Relaxed structures: CsKHI

In CsKHI, one I atom in 8 was replaced by S, Se or Te. All runs used one cell of 32 atoms, in which the atoms and the lattice relaxed.

CsKHI (P4mm), relaxed in LDA (GPAW):
{"group": "P4mm", "cell": {"a": 4.538, "c": 7.541}, "sites": [["Cs", "1b", 0.5, 0.5, 0.9967], ["H", "1a", 0, 0, 0.0619], ["I", "1b", 0.5, 0.5, 0.5079], ["K", "1a", 0, 0, 0.4003]]}

S substituting for I in CsKHI (P4mm), 1 in 8, spin-polarized, relaxed in LDA (GPAW):
{"group": "I4mm", "cell": {"a": 12.761, "c": 14.746}, "sites": [["Cs", "2a", 0, 0, 0.0066], ["Cs", "2a", 0, 0, 0.4644], ["Cs", "4b", 0, 0.5, 0.4953], ["Cs", "8c", 0.2474, 0.2474, 0.0052], ["H", "8d", 0, 0.251, 0.5218], ["H", "8d", 0, 0.2525, 0.0334], ["I", "2a", 0, 0, 0.7501], ["I", "4b", 0, 0.5, 0.2477], ["I", "8c", 0.2466, 0.2466, 0.7604], ["K", "8d", 0, 0.2329, 0.2135], ["K", "8d", 0, 0.2494, 0.6968], ["S", "2a", 0, 0, 0.2356]]}

Se substituting for I in CsKHI (P4mm), 1 in 8, spin-polarized, relaxed in LDA (GPAW):
{"group": "I4mm", "cell": {"a": 12.804, "c": 14.823}, "sites": [["Cs", "2a", 0, 0, 0.004], ["Cs", "2a", 0, 0, 0.4737], ["Cs", "4b", 0, 0.5, 0.4969], ["Cs", "8c", 0.2477, 0.2477, 0.0031], ["H", "8d", 0, 0.2519, 0.523], ["H", "8d", 0, 0.253, 0.0341], ["I", "2a", 0, 0, 0.7488], ["I", "4b", 0, 0.5, 0.2499], ["I", "8c", 0.2464, 0.2464, 0.758], ["K", "8d", 0, 0.2388, 0.2124], ["K", "8d", 0, 0.2498, 0.6963], ["Se", "2a", 0, 0, 0.2398]]}

Te substituting for I in CsKHI (P4mm), 1 in 8, spin-polarized, relaxed in LDA (GPAW):
{"group": "I4mm", "cell": {"a": 12.886, "c": 14.937}, "sites": [["Cs", "2a", 0, 0, 0.0003], ["Cs", "2a", 0, 0, 0.4921], ["Cs", "4b", 0, 0.5, 0.499], ["Cs", "8c", 0.2481, 0.2481, 0.4992], ["H", "8d", 0, 0.2524, 0.5298], ["H", "8d", 0, 0.2544, 0.0289], ["I", "2a", 0, 0, 0.7517], ["I", "4b", 0, 0.5, 0.2532], ["I", "8c", 0.2479, 0.2479, 0.7537], ["K", "8d", 0, 0.2473, 0.204], ["K", "8d", 0, 0.25, 0.7017], ["Te", "2a", 0, 0, 0.2497]]}
